Relaxed point defects in Bi2Ge2O7 (I-42d)

Each is one defect in a periodic cell, named by the atoms that it adds and removes. Nearby atoms may have rearranged, and its site needn't be the most stable one. Unless it was free, the lattice is the bulk crystal's, which may come from another functional.

Ga in place of one Ge atom (Bi16GaGe15O56, charge +1), loosely relaxed in r2SCAN:
88
Lattice="7.2238 7.2238 0 -7.2238 7.2238 0 0 7.2238 10.1584" pbc="T T T"
O 2.172 9.378 0.037
O 2.233 12.092 0.028
O -2.199 4.959 0.051
O -2.203 12.173 0.054
O -3.757 7.086 0.457
O 3.602 7.198 0.564
Bi 0.343 1.84 1.222
Bi -0.278 5.43 1.229
Ga -3.602 9.055 1.249
Ge -3.596 5.359 1.321
Ge 3.582 5.41 1.29
Bi 0.195 9.036 1.266
Ge 3.613 8.993 1.289
Bi -0.352 12.717 1.327
O 3.608 10.807 2.017
O -3.633 10.9 2.056
O 0.02 3.609 2.478
O -2.183 5.859 2.494
O -5.093 8.59 2.519
O 2.174 8.607 2.518
O -0.045 10.945 2.47
O -2.205 13.089 2.522
O 2.205 5.819 2.581
O -2.19 8.631 2.588
O 4.975 8.647 2.59
O 2.231 12.999 2.577
O 0.001 7.218 3.108
O -0.02 14.395 3.096
Ge -1.796 7.228 3.813
Ge 1.797 7.243 3.815
Bi 5.436 10.549 3.807
Bi -1.825 10.551 3.799
Bi -5.387 11.123 3.775
Bi 1.78 11.105 3.807
Ge -1.808 14.449 3.815
Ge 1.796 14.462 3.804
O -3.611 7.226 4.53
O 3.615 7.209 4.539
O 1.383 13.02 5.05
O -1.355 15.886 5.018
O 1.399 5.812 5.082
O -1.426 5.86 5.122
O -1.382 8.645 5.085
O 1.428 8.621 5.116
O 3.6 10.841 5.082
O -3.593 10.949 5.138
O -1.426 13.083 5.119
O 1.432 15.823 5.116
O -0.02 10.842 5.616
O 0.012 18.082 5.644
Ge 0.009 5.447 6.348
Bi -3.854 9.049 6.328
Bi -3.316 12.721 6.296
Bi 3.889 12.666 6.348
Ge 0.006 16.26 6.314
Ge -0.007 9.037 6.357
Bi 3.273 9.105 6.386
Ge 0.017 12.634 6.353
O 0.045 7.225 7.114
O -0.016 14.454 7.054
O 1.412 9.535 7.539
O -1.429 12.194 7.581
O 5.807 12.231 7.601
O 1.438 16.642 7.568
O -1.358 16.653 7.601
O -1.379 9.392 7.667
O -5.838 12.243 7.71
O 1.383 12.287 7.661
O 3.72 14.502 7.674
O -3.933 14.578 7.744
O 3.615 10.839 8.149
O -3.627 10.808 8.171
Bi -1.755 14.764 8.759
Ge -1.83 10.841 8.895
Ge 1.787 10.839 8.883
Bi 1.852 14.195 8.931
Bi 5.499 14.739 8.88
Ge 1.8 17.925 8.892
Ge -1.792 18.06 8.892
Bi -5.26 13.855 9.049
O -0.027 10.858 9.614
O 0.014 18.017 9.605
O -6.896 14.512 9.972
O 2.149 9.492 10.149
O 2.218 12.269 10.13
O -0.069 14.497 10.067
O -2.175 16.59 10.064
O 4.963 16.616 10.124

Ga in place of one Ge atom (Bi16GaGe15O56, atomic moments summing to 0.9 μB), loosely relaxed in r2SCAN:
88
Lattice="7.2238 7.2238 0 -7.2238 7.2238 0 0 7.2238 10.1584" pbc="T T T"
O -2.193 4.96 0.046
O 2.178 9.423 0.031
O -2.196 12.199 0.044
O -3.683 7.125 0.49
O 3.588 7.208 0.558
Bi 0.312 1.84 1.246
Ge -3.616 5.384 1.286
Bi -0.285 5.432 1.268
Ge 3.59 5.413 1.283
Ga -3.594 9.026 1.259
Ge 3.611 9.011 1.277
Bi 0.227 9.057 1.259
Bi -0.313 12.685 1.313
O 3.601 10.822 1.998
O -3.633 10.896 2.037
O 0.01 3.626 2.512
O -2.194 5.849 2.501
O -5.091 8.592 2.538
O 2.177 8.609 2.516
O -0.023 10.901 2.516
O -2.202 13.093 2.511
O 2.215 5.822 2.574
O -2.185 8.626 2.604
O 4.969 8.645 2.585
O 2.225 13.009 2.572
O 0.003 7.207 3.104
O -0.023 14.404 3.096
Ge -1.799 7.218 3.813
Ge 1.798 7.241 3.814
Bi -1.816 10.53 3.797
Bi 5.435 10.556 3.811
Bi -5.384 11.114 3.757
Bi 1.802 11.106 3.804
Ge -1.813 14.443 3.814
Ge 1.791 14.46 3.808
O -3.614 7.21 4.532
O 3.612 7.209 4.537
O -1.363 15.875 5.025
O 1.395 5.806 5.07
O -1.418 5.853 5.119
O -1.379 8.639 5.077
O 1.421 8.609 5.114
O -3.602 10.888 5.107
O 3.619 10.854 5.07
O 1.377 13.02 5.053
O -1.43 13.082 5.122
O 1.421 15.817 5.125
O -0.01 10.839 5.629
O -0.003 18.066 5.635
Ge -0.012 9.033 6.347
Bi -3.34 12.688 6.315
Bi 3.886 12.67 6.328
Ge -0.005 16.256 6.329
Ge 0.022 5.422 6.352
Bi -3.886 9.046 6.357
Bi 3.308 9.089 6.373
Ge 0.009 12.637 6.356
O 0.01 7.227 7.09
O -0.012 14.452 7.062
O 1.411 9.486 7.558
O -1.434 12.205 7.583
O 5.805 12.224 7.595
O 3.673 14.478 7.646
O -1.371 16.646 7.609
O 1.423 16.67 7.58
O -1.375 9.405 7.661
O -5.838 12.252 7.674
O 1.376 12.266 7.657
O -3.737 14.515 7.684
O -3.62 10.816 8.168
O 3.607 10.825 8.16
Bi -1.761 14.754 8.823
Ge -1.821 10.844 8.894
Ge 1.787 10.826 8.883
Bi 1.858 14.173 8.925
Bi 5.476 14.727 8.861
Ge 1.8 18.001 8.888
Ge -1.799 18.066 8.889
Bi -5.308 14.055 8.998
O -0.019 10.845 9.605
O 0.011 18.044 9.602
O 2.144 9.453 10.135
O 2.228 12.252 10.129
O -7.054 14.477 10.078
O -0.009 14.479 10.122
O -2.168 16.621 10.077
O 4.972 16.618 10.123
O 2.233 19.404 10.143

Ga in place of one Ge atom (Bi32GaGe31O112, charge -1), relaxed in r2SCAN:
176
Lattice="7.2238 7.2238 -10.1584 7.2238 -7.2238 -10.1584 -7.2238 7.2238 -10.1584" pbc="T T T"
O 7.202 7.191 -27.375
Ge 5.411 7.208 -26.664
O 3.614 3.614 -25.394
O 5.796 5.843 -25.357
O 8.602 5.801 -25.427
O 7.229 3.612 -24.851
Bi 3.884 5.407 -24.114
Ge 7.235 5.416 -24.127
Bi 3.343 9.034 -24.13
O 7.219 7.219 -23.4
O 5.854 2.191 -22.852
O 8.65 2.235 -22.89
O 5.805 4.984 -22.886
O 3.614 7.23 -22.861
O 8.606 5.035 -22.829
O 3.613 3.611 -22.309
Ge 1.794 3.596 -21.586
Ge 5.431 3.611 -21.589
Ge 9.034 3.601 -21.585
Bi 1.807 6.949 -21.583
Bi 5.421 7.488 -21.582
Ge 1.802 10.823 -21.591
O 7.242 3.625 -20.874
O 5.049 2.197 -20.387
O 12.203 2.191 -20.357
O 4.992 9.404 -20.351
O 2.144 2.239 -20.325
O 9.414 2.234 -20.286
O 2.237 5.036 -20.35
O 5.039 4.987 -20.282
O 2.193 9.452 -20.288
O 0.005 14.439 -20.304
O 3.607 -0.071 -19.813
O 10.835 -0.002 -19.767
O 3.614 7.225 -19.768
Bi -0.282 5.415 -19.059
Bi 0.303 1.807 -19.048
Ga 3.633 1.806 -19.046
Bi 7.483 1.808 -19.049
Ge 10.845 1.806 -19.047
Ge 3.605 5.426 -19.038
Bi 6.951 5.421 -19.045
Bi 0.278 9.031 -19.048
Ge 3.625 9.03 -19.047
Bi -0.281 12.647 -19.034
O 3.607 3.683 -18.282
O 5.039 -1.375 -17.811
O 12.247 -1.383 -17.807
O 2.144 1.373 -17.769
O 9.413 1.378 -17.809
O 0.006 3.623 -17.789
O 7.229 3.619 -17.78
O 2.223 5.833 -17.751
O 5.049 5.881 -17.815
O 2.193 8.607 -17.807
O 0.001 10.831 -17.773
O 2.236 -1.424 -17.745
O 9.465 -1.426 -17.743
O 5.048 1.415 -17.706
O 12.202 1.421 -17.736
O 4.991 8.655 -17.742
O 7.242 -0.015 -17.22
O -0.003 7.231 -17.226
Bi 1.851 3.886 -16.567
Ge 1.794 0.016 -16.508
Ge 5.431 0 -16.505
Ge 9.034 0.01 -16.509
Bi -1.788 3.336 -16.502
Bi 5.413 3.319 -16.523
Bi 9.03 3.885 -16.501
Ge -1.805 7.212 -16.509
Ge 1.801 7.236 -16.504
Ge 5.425 7.22 -16.506
Bi -1.803 10.559 -16.504
Bi 1.807 11.111 -16.511
O 3.613 0 -15.786
O 10.835 -0.002 -15.784
O 3.615 7.226 -15.787
O 8.607 -1.423 -15.264
O -1.377 1.417 -15.268
O 1.385 5.801 -15.273
O 8.605 5.806 -15.27
O -1.37 8.643 -15.278
O 5.805 -1.372 -15.208
O 1.416 1.361 -15.18
O 5.855 1.421 -15.242
O 8.65 1.377 -15.203
O -3.601 3.62 -15.239
O 3.613 3.606 -15.236
O -1.419 5.848 -15.207
O 5.808 5.858 -15.201
O 1.427 8.605 -15.207
O 3.614 10.832 -15.233
O 7.218 -3.607 -14.694
O -0.011 3.605 -14.686
O 7.243 3.617 -14.679
Bi 3.884 -1.794 -13.982
Ge 7.235 -1.804 -13.967
Ge -0.011 1.807 -13.964
Bi 3.331 1.806 -13.975
Ge 7.217 1.811 -13.964
Bi -3.33 5.42 -13.958
Ge 0.02 5.411 -13.976
Bi 3.894 5.418 -13.979
Ge 7.244 5.424 -13.96
Bi -3.892 9.032 -13.959
Ge -0.008 9.024 -13.972
Bi 3.343 9.028 -13.963
O 0.021 7.218 -13.257
O 7.214 7.23 -13.25
O 7.229 0 -13.243
O 8.639 -4.972 -12.755
O 5.846 -5.03 -12.668
O 5.796 -2.231 -12.737
O 8.601 -2.189 -12.666
O 3.613 0 -12.699
O -1.378 2.181 -12.662
O 1.422 2.234 -12.724
O 5.853 2.192 -12.657
O 8.651 2.231 -12.728
O -1.416 4.978 -12.735
O 1.381 5.029 -12.666
O 5.804 4.988 -12.729
O 8.608 5.035 -12.662
O -3.612 7.231 -12.699
O 3.621 7.218 -12.696
O 3.611 -3.611 -12.153
O -3.608 3.608 -12.149
O 3.615 3.611 -12.147
Ge 5.411 -3.597 -11.43
Bi 1.808 -0.275 -11.43
Bi 5.421 0.277 -11.432
Ge -1.799 3.616 -11.43
Ge 1.811 3.6 -11.429
Ge 5.419 3.624 -11.427
Bi -5.375 6.949 -11.37
Bi 1.804 6.951 -11.436
Bi -1.813 7.516 -11.411
Bi 5.434 7.5 -11.432
O 7.202 -3.581 -10.719
O 0.009 3.602 -10.712
O 7.221 3.604 -10.71
O 2.241 -2.186 -10.193
O 0.005 0.004 -10.157
O 7.225 0.007 -10.162
O 4.989 2.189 -10.19
O -5 5.003 -10.186
O 2.236 5.034 -10.194
O 0.005 7.22 -10.155
O 5.023 -2.229 -10.129
O 2.194 2.234 -10.126
O -2.174 4.956 -10.12
O 5.034 4.987 -10.125
O 3.61 0.002 -9.608
Ge 3.599 -1.805 -8.886
Bi 0.278 1.808 -8.89
Ge 3.625 1.806 -8.889
Ge -3.618 5.409 -8.899
Bi -0.272 5.418 -8.888
Ge 3.599 5.417 -8.892
O 3.612 -3.61 -8.169
O -3.609 3.61 -8.168
O 3.611 3.61 -8.17
O 5.033 -1.375 -7.652
O 2.194 1.378 -7.652
O 2.235 -1.422 -7.585
O 4.988 1.423 -7.587
O 0.005 3.611 -7.619
O 0.008 0.009 -7.066
Bi -1.803 3.348 -6.353
Ge 1.811 0.012 -6.349
Bi 1.808 3.886 -6.347
O 3.615 0 -5.631
O -1.377 1.431 -5.115
O 1.422 1.378 -5.053
Ge -0.011 1.804 -3.814
